Relaxed structures from a DFT study of F on O's site in amorphous In-Ga-Zn oxide (In:Ga:Zn = 4:2:3)

They can include metastable forms and reference structures, such as a clean host or a free molecule. Learned potentials proposed many of the starting structures, and made any amorphous part.

A periodic cell (Ga16In32O96Zn24), relaxed in r2SCAN:
168
Lattice="13.0016 0 0 0 13.0016 0 0 0 13.0016" pbc="T T T"
O 7.965 8.705 0.225
In 7.532 10.78 0.233
O 3.345 2.398 0.505
Zn 11.643 6.043 0.455
O 9.695 6.365 0.501
O 1.444 12.492 0.5
O 12.267 1.72 0.658
Zn 9.489 4.298 0.746
O 4.734 7.905 0.797
Ga 2.309 3.812 0.934
O 11.2 11.867 0.857
O 5.699 5.054 1.084
O 2.923 5.499 1.116
Ga 4.241 9.71 1.232
Zn 12.719 12.935 1.338
O 6.115 0.979 1.415
Zn 1.597 6.917 1.409
O 10.651 9.325 1.438
O 5.749 10.734 1.494
O 12.734 7.08 1.623
O 11.3 4.436 1.732
Ga 12.609 3.096 1.848
Ga 4.425 6.311 1.777
In 8.087 1.063 1.905
In 8.951 7.81 1.943
O 8.248 11.77 1.95
O 8.459 3.342 2.168
Zn 2.136 12.034 2.249
Zn 5.167 12.527 2.209
O 1.282 3.58 2.429
O 2.978 10.329 2.371
Zn 10.031 11.091 2.396
Ga 11.973 8.479 2.454
In 6.76 4.551 2.86
O 7.649 6.531 2.925
O 2.77 7.513 2.865
O 3.474 0.171 3.013
O 0.38 12.408 3.233
O 9.543 0.891 3.317
Zn 11.287 5.69 3.333
O 0.139 9.554 3.331
O 10.671 7.548 3.429
O 8.712 9.37 3.439
O 5.01 6.075 3.501
O 12.222 2.494 3.618
Zn 2.089 9.173 3.631
Zn 3.892 1.962 3.732
In 10.102 2.882 3.692
In 7.212 10.774 3.745
O 5.493 3.029 3.758
O 5.776 12.218 4.049
O 12.959 5.677 4.25
O 10.75 11.171 4.226
Ga 12.574 11.047 4.252
Zn 0.542 0.977 4.4
O 9.976 4.799 4.436
In 0.926 3.903 4.572
In 6.542 7.202 4.568
O 2.091 2.195 4.68
In 3.304 6.677 4.698
O 6.178 9.254 4.724
O 7.085 4.676 5.049
In 3.795 12.226 4.972
In 9.807 8.654 5.083
O 3.14 10.243 5.21
In 9.968 12.939 5.204
O 8.077 11.892 5.431
Ga 6.021 3.154 5.533
O 2.548 4.974 5.476
O 1.657 8.105 5.513
O 4.543 1.173 5.553
Zn 6.446 0.1 5.737
O 10.085 2.08 5.653
Ga 8.737 5.223 5.695
O 12.216 0.384 5.837
O 8.431 7.111 5.83
In 0.033 6.841 5.875
O 4.871 7.282 5.976
O 0.003 10.661 6.048
O 1.95 12.889 5.956
O 11.521 8.152 6.202
In 4.897 9.499 6.367
O 7.049 1.851 6.472
O 12.944 3.361 6.499
Ga 1.909 9.696 6.517
In 2.817 1.701 6.639
Ga 11.71 2.048 6.624
O 5.131 11.659 6.766
O 5.038 3.591 7.041
Ga 0.549 12.276 6.989
Zn 3.395 4.615 7.13
O 9.43 9.51 7.07
O 9.071 4.338 7.246
Zn 8.52 11.312 7.267
O 9.551 12.982 7.38
In 8.894 2.182 7.455
O 0.723 5.999 7.597
In 11.78 9.536 7.726
O 3.152 8.903 7.756
Zn 5.305 6.965 7.887
In 8.132 8.025 7.851
O 6.168 8.853 7.928
O 1.561 10.88 7.929
O 2.309 3.153 8.079
O 7.042 6.302 8.243
O 10.86 2.172 8.271
O 0.003 0.224 8.442
O 3.716 0.883 8.404
In 0.489 4.117 8.434
Ga 4.813 12.41 8.43
O 3.796 5.998 8.497
In 5.696 2.362 8.602
In 1.938 7.256 8.7
In 10.927 0.199 9.043
O 12.938 8.369 9.017
O 6.238 0.413 9.064
In 8.274 4.961 9.058
O 7.916 11.011 9.078
O 11.098 10.99 9.055
O 7.717 2.954 9.304
Ga 2.622 10.252 9.346
O 4.438 10.959 9.543
Zn 2.875 2.046 9.75
In 6.33 9.742 9.848
O 1.86 5.335 10.033
O 9.741 6.017 9.961
O 8.269 8.501 9.98
O 4.395 3.258 10.052
O 12.427 3.686 10.119
Ga 3.687 4.96 10.077
O 2.297 8.628 10.248
In 9.585 10.118 10.156
Zn 7.531 12.578 10.201
Zn 0.747 12.796 10.159
O 9.182 0.573 10.408
O 1.943 11.442 10.628
Zn 11.064 4.871 10.71
O 11.917 0.467 11.022
O 1.568 1.458 10.972
In 12.918 8.243 11.135
O 5.37 8.465 11.091
In 8.465 2.436 11.293
O 4.437 5.745 11.542
O 10.717 8.757 11.451
O 6.557 11.307 11.468
O 12.187 6.258 11.623
In 9.139 7.233 11.59
Zn 4.498 11.494 11.566
In 12.803 2.367 11.675
Zn 1.023 5.507 11.75
O 7.291 6.181 11.801
In 3.52 7.91 11.815
O 4.266 0.342 11.887
O 9.947 3.725 11.932
O 6.594 3.224 12.029
O 9.513 11.057 12.062
In 10.317 0.045 12.306
Ga 6.005 4.988 12.267
O 1.615 7.31 12.437
O 12.91 9.893 12.424
Zn 1.595 10.816 12.435
Zn 2.511 0.808 12.588
Zn 6.397 7.784 12.553
O 3.473 10.097 12.571
In 5.232 1.893 12.81
O 0.81 3.91 12.799
Ga 11.115 10.129 12.826
O 8.777 1.196 12.982

A periodic cell (FGa16In32O95Zn24, charge +1), relaxed in r2SCAN:
168
Lattice="13.0016 0 0 0 13.0016 0 0 0 13.0016" pbc="T T T"
O 7.974 8.659 0.191
In 7.545 10.747 0.236
O 3.319 2.431 0.503
O 9.698 6.313 0.473
O 1.445 12.521 0.527
Zn 11.606 5.972 0.585
O 12.284 1.716 0.691
Zn 9.464 4.235 0.755
O 4.723 7.895 0.754
Ga 2.277 3.834 0.944
O 11.191 11.86 0.874
O 2.906 5.527 1.047
O 5.691 5.057 1.072
Ga 4.241 9.699 1.213
Zn 1.595 6.934 1.385
O 10.643 9.308 1.435
Zn 12.71 12.92 1.364
O 6.098 0.989 1.474
O 12.743 7.141 1.504
O 5.749 10.718 1.477
O 11.265 4.397 1.789
Ga 4.414 6.313 1.757
In 8.078 1.03 1.929
Ga 12.594 3.069 1.905
In 8.947 7.789 1.929
O 8.246 11.744 1.955
O 8.445 3.314 2.184
Zn 5.168 12.497 2.216
O 2.957 10.315 2.329
Zn 2.134 12.036 2.272
O 1.263 3.607 2.44
Ga 11.97 8.464 2.446
Zn 10.035 11.078 2.409
O 2.767 7.51 2.838
In 6.747 4.542 2.859
O 7.653 6.511 2.914
O 3.481 0.164 3.021
O 9.546 0.866 3.334
O 0.13 9.527 3.342
O 0.378 12.393 3.256
Zn 11.23 5.653 3.421
O 10.668 7.515 3.398
O 8.718 9.352 3.426
O 5 6.077 3.481
Zn 2.093 9.174 3.618
Zn 3.9 1.957 3.727
O 12.219 2.482 3.665
In 10.083 2.854 3.722
O 5.489 3.036 3.764
In 7.228 10.767 3.759
O 5.785 12.204 4.056
O 12.953 5.684 4.22
O 10.75 11.145 4.247
Ga 12.576 11.024 4.266
Zn 0.57 0.956 4.438
O 9.94 4.758 4.493
In 0.915 3.905 4.588
In 6.546 7.184 4.563
O 2.105 2.215 4.682
In 3.308 6.686 4.683
O 6.195 9.24 4.716
In 3.801 12.233 4.98
O 7.056 4.697 5.064
In 9.814 8.646 5.064
O 3.148 10.249 5.189
In 9.98 12.926 5.229
O 8.083 11.887 5.446
Ga 6.015 3.155 5.54
O 2.509 5.015 5.489
O 1.675 8.115 5.504
O 4.556 1.172 5.552
Zn 6.455 0.102 5.739
O 10.075 2.067 5.684
Ga 8.703 5.213 5.744
O 8.437 7.111 5.829
O 12.21 0.38 5.862
In 0.056 6.845 5.851
O 1.938 12.916 5.94
O 4.87 7.287 5.963
O 0.02 10.656 6.067
O 11.532 8.149 6.164
In 4.908 9.505 6.345
O 7.044 1.857 6.492
O 12.926 3.371 6.508
Ga 1.923 9.714 6.508
In 2.837 1.714 6.639
Ga 11.705 2.046 6.646
O 5.127 11.658 6.767
O 5.015 3.575 7.04
Ga 0.56 12.288 7.002
Zn 3.395 4.622 7.112
O 9.454 9.511 7.062
O 9.025 4.342 7.303
Zn 8.527 11.31 7.279
O 9.551 12.984 7.406
In 8.889 2.187 7.485
O 0.692 6.021 7.601
O 3.16 8.906 7.75
In 11.756 9.539 7.687
In 8.137 8.035 7.83
Zn 5.296 6.997 7.877
O 6.18 8.872 7.914
O 1.635 10.933 7.906
O 2.304 3.162 8.079
O 7.03 6.325 8.229
O 10.863 2.188 8.305
O 3.727 0.892 8.409
In 0.491 4.132 8.422
Ga 4.814 12.407 8.43
O 0.005 0.233 8.456
O 3.797 6.01 8.476
In 5.689 2.342 8.598
In 1.953 7.27 8.657
O 12.948 8.394 8.986
In 10.931 0.196 9.056
O 6.246 0.395 9.071
In 8.186 4.972 9.108
O 7.944 10.98 9.089
O 11.125 10.981 9.061
O 7.695 2.945 9.338
Ga 2.641 10.28 9.339
O 4.448 10.965 9.557
Zn 2.868 2.059 9.747
In 6.342 9.737 9.84
O 4.396 3.266 10.041
Ga 3.698 4.965 10.045
O 1.864 5.354 10.003
O 9.743 5.94 10
O 8.317 8.467 9.97
O 12.49 3.73 10.169
O 2.285 8.648 10.232
In 9.626 10.085 10.155
Zn 7.541 12.551 10.197
Zn 0.745 12.81 10.172
O 9.186 0.547 10.418
Zn 10.929 4.636 10.598
O 1.918 11.435 10.628
O 11.915 0.477 11.043
O 1.57 1.476 10.986
O 5.371 8.43 11.04
In 0.05 8.42 11.076
In 8.414 2.377 11.313
O 10.809 8.708 11.448
O 4.419 5.749 11.528
O 6.573 11.279 11.47
F 12.129 6.204 11.644
In 9.156 7.217 11.584
Zn 4.532 11.496 11.578
In 12.803 2.358 11.712
Zn 1.12 5.478 11.737
O 7.292 6.135 11.732
In 3.519 7.907 11.79
O 4.268 0.328 11.947
O 9.954 3.612 11.965
O 6.575 3.207 12.053
O 9.538 11.009 12.061
In 10.307 0.02 12.313
Ga 5.987 4.975 12.255
O 1.545 7.303 12.349
Zn 6.399 7.752 12.499
O 12.94 9.96 12.452
O 3.482 10.079 12.545
Zn 1.64 10.873 12.466
Zn 2.508 0.825 12.603
O 0.755 3.967 12.817
Ga 11.133 10.112 12.837
In 5.219 1.891 12.867
O 8.73 1.126 12.99

A periodic cell (FGa16In32O95Zn24, charge +1), relaxed in HSE06:
168
Lattice="13.0016 0 0 0 13.0016 0 0 0 13.0016" pbc="T T T"
O 7.961 8.686 0.234
In 7.53 10.751 0.247
O 3.328 2.432 0.521
O 9.696 6.35 0.475
O 1.458 12.521 0.525
Zn 11.602 6.025 0.585
O 12.317 1.745 0.675
Zn 9.465 4.266 0.761
O 4.697 7.898 0.765
O 11.195 11.884 0.839
Ga 2.28 3.832 0.951
O 5.681 5.048 1.086
O 2.903 5.527 1.051
Ga 4.221 9.707 1.206
Zn 12.718 12.936 1.339
Zn 1.598 6.943 1.383
O 10.646 9.338 1.448
O 5.718 10.737 1.431
O 6.115 1.001 1.498
O 12.748 7.175 1.513
O 11.281 4.428 1.763
Ga 4.408 6.31 1.757
In 8.091 1.046 1.91
Ga 12.592 3.091 1.897
In 8.941 7.805 1.94
O 8.236 11.731 1.962
O 8.442 3.328 2.182
Zn 5.197 12.492 2.236
O 2.933 10.303 2.32
Zn 2.137 12.04 2.277
O 1.257 3.622 2.443
Zn 10.055 11.13 2.381
Ga 11.961 8.483 2.459
In 6.739 4.544 2.866
O 7.65 6.518 2.918
O 2.752 7.497 2.862
O 3.497 0.142 3.041
O 0.381 12.406 3.248
O 9.511 0.888 3.341
Zn 11.241 5.648 3.421
O 10.669 7.51 3.392
O 0.113 9.54 3.364
O 5.003 6.098 3.478
O 8.725 9.325 3.475
O 12.198 2.502 3.645
Zn 2.08 9.168 3.619
Zn 3.89 1.945 3.739
In 10.074 2.854 3.724
O 5.468 3.047 3.769
In 7.276 10.768 3.806
O 5.799 12.171 4.073
O 10.758 11.225 4.209
O 12.942 5.674 4.264
Ga 12.57 11.05 4.266
Zn 0.547 0.969 4.428
O 9.932 4.753 4.474
In 6.545 7.211 4.54
In 0.921 3.911 4.598
O 2.084 2.213 4.697
In 3.317 6.681 4.685
O 6.211 9.25 4.734
O 7.059 4.667 5.048
In 3.814 12.221 4.987
In 9.805 8.572 5.085
O 3.165 10.243 5.197
In 9.978 12.941 5.223
Ga 6.018 3.136 5.535
O 2.518 5.019 5.487
O 1.672 8.116 5.515
O 8.103 11.891 5.461
O 4.546 1.16 5.555
Zn 6.458 0.087 5.745
O 10.08 2.062 5.678
Ga 8.693 5.198 5.719
O 8.415 7.085 5.839
O 12.222 0.403 5.862
In 0.065 6.852 5.868
O 4.881 7.295 5.946
O 1.951 12.895 5.952
O 12.992 10.668 6.069
O 11.535 8.14 6.178
In 4.919 9.504 6.351
O 7.056 1.845 6.474
O 12.91 3.389 6.516
Ga 1.945 9.704 6.509
In 2.83 1.685 6.636
Ga 11.702 2.054 6.648
O 5.126 11.65 6.776
O 5.035 3.56 7.041
Ga 0.558 12.277 6.994
Zn 3.404 4.595 7.109
O 9.443 9.468 7.057
O 9.025 4.317 7.269
Zn 8.571 11.288 7.287
O 9.564 12.98 7.398
In 8.887 2.168 7.468
O 0.7 6.034 7.612
O 3.172 8.897 7.746
In 11.765 9.533 7.69
Zn 5.31 6.973 7.85
In 8.121 8.034 7.843
O 6.175 8.864 7.925
O 1.622 10.903 7.899
O 2.289 3.145 8.052
O 10.845 2.176 8.295
O 7.044 6.325 8.263
O 3.722 0.885 8.403
In 0.499 4.144 8.417
Ga 4.812 12.407 8.431
O 12.983 0.195 8.451
O 3.805 6.001 8.463
In 5.69 2.344 8.604
In 1.975 7.266 8.656
In 10.924 0.194 9.049
O 12.947 8.4 8.994
O 11.082 10.961 9.038
O 6.236 0.403 9.064
In 8.219 4.949 9.058
O 7.942 10.958 9.09
O 7.695 2.948 9.33
Ga 2.638 10.277 9.337
O 4.444 10.969 9.559
Zn 2.865 2.067 9.726
In 6.339 9.731 9.845
O 4.39 3.273 10.011
Ga 3.715 4.975 10.039
O 1.882 5.352 9.993
O 9.726 5.91 10.01
O 8.319 8.459 9.976
O 12.493 3.716 10.151
O 2.299 8.636 10.216
In 9.618 10.069 10.165
Zn 7.538 12.54 10.176
Zn 0.731 12.807 10.169
O 9.175 0.555 10.411
Zn 10.93 4.615 10.617
O 1.895 11.419 10.614
O 11.9 0.499 11.033
O 1.582 1.461 10.977
In 0.048 8.426 11.068
O 5.376 8.46 11.074
In 8.397 2.379 11.313
O 4.433 5.755 11.519
O 10.794 8.694 11.454
O 6.589 11.27 11.469
F 12.139 6.19 11.645
In 9.142 7.2 11.576
Zn 4.552 11.492 11.591
In 12.837 2.359 11.699
Zn 1.146 5.49 11.732
O 7.286 6.159 11.811
In 3.522 7.926 11.787
O 4.298 0.322 11.987
O 9.903 3.627 11.963
O 6.552 3.2 12.051
O 9.545 11.007 12.051
In 10.296 0.014 12.28
Ga 5.987 4.976 12.27
O 1.551 7.319 12.336
O 12.922 9.958 12.427
Zn 6.393 7.769 12.539
O 3.468 10.076 12.539
Zn 1.627 10.877 12.457
Zn 2.528 0.825 12.598
O 0.798 3.959 12.789
Ga 11.122 10.105 12.831
In 5.223 1.89 12.907
O 8.731 1.116 12.975

A periodic cell (Ga16In32O96Zn24), relaxed in HSE06:
168
Lattice="13.0016 0 0 0 13.0016 0 0 0 13.0016" pbc="T T T"
In 7.515 10.79 0.236
O 7.955 8.743 0.342
O 1.448 12.512 0.356
O 3.345 2.418 0.501
O 12.244 1.752 0.625
Zn 11.575 5.992 0.572
O 9.65 6.386 0.583
Zn 9.417 4.333 0.789
O 4.667 7.922 0.786
O 11.161 11.899 0.82
Ga 2.314 3.81 0.991
O 5.628 5.081 1.126
O 2.881 5.516 1.103
Ga 4.21 9.753 1.076
Zn 12.724 12.946 1.191
Zn 1.601 6.977 1.36
O 5.683 10.787 1.363
O 6.106 1.02 1.471
O 12.738 7.159 1.529
O 10.639 9.341 1.486
Ga 12.61 3.126 1.815
O 11.275 4.44 1.8
Ga 4.357 6.361 1.817
In 8.079 1.069 1.886
In 8.947 7.846 2.026
O 8.218 11.745 1.971
O 2.864 10.354 2.094
Zn 2.174 12.125 2.124
O 8.403 3.353 2.184
Zn 5.2 12.51 2.219
Zn 10.022 11.115 2.394
O 1.284 3.553 2.482
Ga 11.979 8.487 2.463
In 6.705 4.58 2.88
O 2.742 7.504 2.876
O 3.494 0.161 3.02
O 7.641 6.546 2.965
O 0.413 12.529 3.057
O 0.196 9.583 3.202
O 9.507 0.91 3.299
Zn 11.283 5.672 3.441
O 4.984 6.144 3.526
O 10.764 7.568 3.545
Zn 2.166 9.254 3.485
O 8.801 9.37 3.545
O 12.166 2.528 3.571
Zn 3.855 1.961 3.742
In 10.061 2.878 3.676
O 5.42 3.09 3.765
In 7.3 10.778 3.813
Ga 12.658 11.13 4.026
O 5.813 12.184 4.041
O 10.847 11.294 4.146
Zn 0.399 1.084 4.228
O 9.936 4.764 4.449
O 12.954 5.685 4.353
In 0.965 3.918 4.619
In 6.541 7.2 4.607
O 2.013 2.107 4.745
In 3.288 6.732 4.747
O 6.24 9.254 4.727
O 3.175 10.245 4.964
In 3.833 12.232 4.968
O 7.047 4.677 5.055
In 9.869 8.623 5.213
In 9.979 12.936 5.169
O 8.127 11.923 5.424
O 4.545 1.205 5.517
Ga 5.986 3.143 5.53
O 2.594 4.965 5.457
O 10.092 2.04 5.631
O 1.726 8.049 5.647
Zn 6.483 0.114 5.72
Ga 8.699 5.194 5.699
O 0.337 10.822 5.674
O 12.299 0.414 5.779
In 0.031 6.906 5.936
O 8.448 7.063 5.859
O 4.865 7.337 5.997
In 4.979 9.589 6.327
Ga 1.899 9.803 6.321
O 2.213 12.715 6.343
O 7.084 1.869 6.419
O 11.644 8.326 6.42
O 12.9 3.354 6.47
Ga 11.705 2.017 6.594
In 2.853 1.655 6.669
O 5.255 11.738 6.726
Ga 0.513 12.263 6.871
O 9.246 9.469 7.025
O 5.039 3.574 7.059
Zn 3.382 4.584 7.139
O 9.064 4.303 7.239
Zn 8.559 11.29 7.275
In 8.902 2.155 7.443
O 9.601 12.957 7.364
O 3.301 9.573 7.54
O 0.628 5.914 7.626
Zn 5.244 6.982 7.905
In 8.059 8.012 7.869
O 6.121 8.842 7.97
O 1.006 10.433 7.959
O 2.26 3.118 8.059
In 12.144 9.479 8.097
O 10.877 2.138 8.243
O 6.992 6.283 8.273
O 12.962 0.114 8.381
O 3.861 0.959 8.427
In 0.403 4.003 8.405
Ga 4.905 12.436 8.404
O 3.722 5.989 8.495
In 5.709 2.366 8.62
In 1.729 7.017 8.936
In 10.924 0.161 9.034
O 6.345 0.438 9.011
In 8.271 4.956 9.019
O 11.064 10.909 9.116
O 7.929 10.984 9.096
Ga 2.647 10.215 9.189
O 7.725 2.965 9.316
O 12.907 8.066 9.396
O 4.492 11.042 9.547
Zn 2.898 2.067 9.729
O 2.685 8.5 9.93
In 6.318 9.764 9.855
O 4.41 3.273 10.048
O 9.691 5.945 10.04
O 8.27 8.451 9.997
O 12.403 3.65 10.136
Ga 3.714 4.957 10.078
O 1.861 5.202 10.11
Zn 0.731 12.769 10.105
In 9.55 10.054 10.18
Zn 7.566 12.571 10.194
O 9.205 0.601 10.391
O 1.886 11.34 10.452
Zn 11.023 4.806 10.78
O 1.561 1.435 10.902
O 11.917 0.445 11.007
O 5.473 8.525 11.186
In 8.429 2.443 11.304
In 12.763 8.118 11.446
O 4.453 5.78 11.518
O 6.596 11.344 11.47
Zn 4.548 11.537 11.521
In 9.089 7.192 11.635
O 10.647 8.705 11.567
In 12.823 2.33 11.664
In 3.583 7.929 11.716
Zn 1.024 5.447 11.817
O 12.162 6.116 11.761
O 4.304 0.38 11.89
O 7.273 6.198 11.946
O 9.884 3.704 12.002
O 9.499 11.047 12.049
O 6.566 3.245 12.061
In 10.279 0.038 12.254
Ga 5.972 5.005 12.319
O 1.644 7.335 12.332
Zn 1.587 10.809 12.321
O 3.46 10.094 12.404
Zn 2.538 0.851 12.522
O 12.864 9.917 12.458
Zn 6.402 7.804 12.683
O 8.707 1.137 12.946
In 5.241 1.903 12.863
O 0.801 3.851 12.87
Ga 11.065 10.154 12.865

A periodic cell (FGa16In32O95Zn24, charge -1), relaxed in r2SCAN:
168
Lattice="13.0016 0 0 0 13.0016 0 0 0 13.0016" pbc="T T T"
In 5.283 1.892 0.137
O 7.848 8.648 0.249
In 7.577 10.687 0.252
O 1.474 12.637 0.553
O 12.367 1.722 0.714
O 9.729 6.314 0.701
O 3.381 2.444 0.762
Zn 9.556 4.386 0.823
O 4.425 7.919 0.834
O 11.148 11.962 0.919
Ga 2.292 3.885 0.971
O 5.766 5.075 0.973
Ga 4.265 9.721 1.142
O 2.871 5.586 1.201
O 12.599 7.202 1.309
Zn 1.499 6.982 1.392
O 5.728 10.771 1.431
Zn 12.713 12.92 1.392
O 10.661 9.371 1.468
Ga 4.505 6.279 1.642
O 6.091 1.067 1.801
In 8.127 1.035 1.94
In 8.848 7.789 1.897
Ga 12.555 2.987 2.014
O 8.217 11.753 1.987
O 11.086 4.092 2.079
O 2.871 10.341 2.137
O 8.371 3.302 2.172
Zn 2.114 12.092 2.3
Zn 5.167 12.455 2.267
O 1.18 3.701 2.406
Ga 11.979 8.455 2.45
Zn 9.999 11.062 2.432
In 6.778 4.546 2.845
O 7.571 6.512 2.94
O 3.471 0.153 3.06
O 2.183 7.496 3.209
O 9.628 0.919 3.303
Zn 11.132 5.688 3.254
O 0.391 12.394 3.294
O 4.89 6.161 3.431
O 10.664 7.549 3.413
O 8.702 9.36 3.407
Zn 2.037 9.342 3.523
O 0.053 9.523 3.475
Zn 3.948 1.952 3.665
In 10.079 2.942 3.69
O 12.326 2.369 3.785
O 5.423 3.165 3.788
In 7.245 10.773 3.793
O 5.687 12.063 4.109
O 12.817 5.645 4.203
Ga 12.521 11.075 4.312
O 10.706 11.223 4.254
Zn 0.637 0.963 4.496
O 9.882 4.83 4.523
In 0.869 3.909 4.557
In 6.507 7.151 4.611
O 2.204 2.322 4.68
In 3.285 6.669 4.705
O 6.157 9.223 4.669
In 9.811 8.61 5.04
In 3.74 12.205 5.018
O 6.989 4.784 5.112
O 2.952 10.198 5.119
In 9.936 12.986 5.219
O 8.019 12.01 5.448
O 4.593 1.131 5.488
Ga 5.977 3.24 5.556
Zn 6.393 0.159 5.738
O 10.01 2.124 5.661
O 2.18 5.244 5.703
Ga 8.671 5.256 5.804
O 8.402 7.154 5.817
O 12.196 0.364 5.894
In 0.02 6.705 5.87
O 4.824 7.289 5.981
O 1.934 12.999 5.97
O 12.953 10.726 6.116
O 11.503 8.055 6.268
O 12.91 3.351 6.446
In 5.035 9.567 6.356
Ga 11.667 2.05 6.538
O 1.576 7.907 6.542
In 2.945 1.812 6.617
O 6.984 1.971 6.571
Ga 2.029 9.703 6.657
O 5.096 11.71 6.788
O 9.481 9.67 6.879
O 4.783 3.496 6.961
Ga 0.572 12.322 7.042
Zn 3.269 4.667 7.17
Zn 8.545 11.374 7.293
O 9.54 0.069 7.417
O 8.945 4.418 7.383
In 8.899 2.301 7.535
In 11.674 9.724 7.578
O 3.514 9.253 7.772
O 12.886 5.94 7.877
Zn 5.299 7.085 7.927
In 8.293 8.038 7.886
O 6.342 8.929 7.878
O 1.629 10.953 7.96
O 2.175 3.166 8.088
O 10.946 2.227 8.245
O 7.022 6.356 8.195
O 3.767 0.949 8.395
In 0.252 3.935 8.446
O 3.718 6.101 8.447
O 0.037 0.204 8.537
Ga 4.84 12.453 8.463
In 5.71 2.387 8.595
In 1.704 7.158 8.607
In 11.134 7.005 8.66
In 10.951 0.234 9.062
O 6.273 0.421 9.105
O 12.837 8.388 9.103
O 8.055 10.966 9.109
O 11.109 10.996 9.135
In 8.129 5.1 9.315
Ga 2.768 10.242 9.324
O 7.678 2.983 9.363
Zn 2.82 2.088 9.71
O 4.443 11.103 9.687
O 10.048 5.67 9.798
In 6.404 9.777 9.826
O 4.331 3.339 9.942
O 1.752 5.377 9.925
Ga 3.594 5.02 10.003
O 2.441 8.518 10.077
O 8.26 8.464 10.078
Zn 7.645 12.552 10.152
O 12.446 3.518 10.256
In 9.746 9.879 10.278
Zn 0.682 12.614 10.259
O 9.236 0.629 10.398
O 1.542 10.963 10.645
Zn 10.925 4.455 10.894
O 1.683 1.258 10.978
O 5.595 8.317 11.008
O 11.946 0.407 11.102
In 0.436 8.893 11.126
In 8.322 2.384 11.348
O 7.366 5.683 11.271
O 4.346 5.719 11.522
F 12.166 6.07 11.516
O 6.686 11.309 11.466
O 11.218 8.778 11.603
Zn 7.377 7.589 11.672
Zn 4.743 11.568 11.676
In 12.974 2.245 11.76
Zn 1.117 5.611 11.754
In 3.716 7.885 11.756
O 6.449 3.116 12.034
O 9.886 3.471 12.134
Ga 5.957 4.928 12.126
O 9.627 10.965 12.083
O 4.357 0.317 12.218
In 10.249 0.024 12.285
O 1.657 7.412 12.338
O 3.607 10.13 12.43
O 1.073 3.9 12.593
Zn 1.828 10.959 12.638
Zn 2.596 0.933 12.703
O 8.521 0.957 12.928
Zn 11.186 7.185 12.855
O 0.131 10.059 12.863
Ga 11.285 10.227 12.943
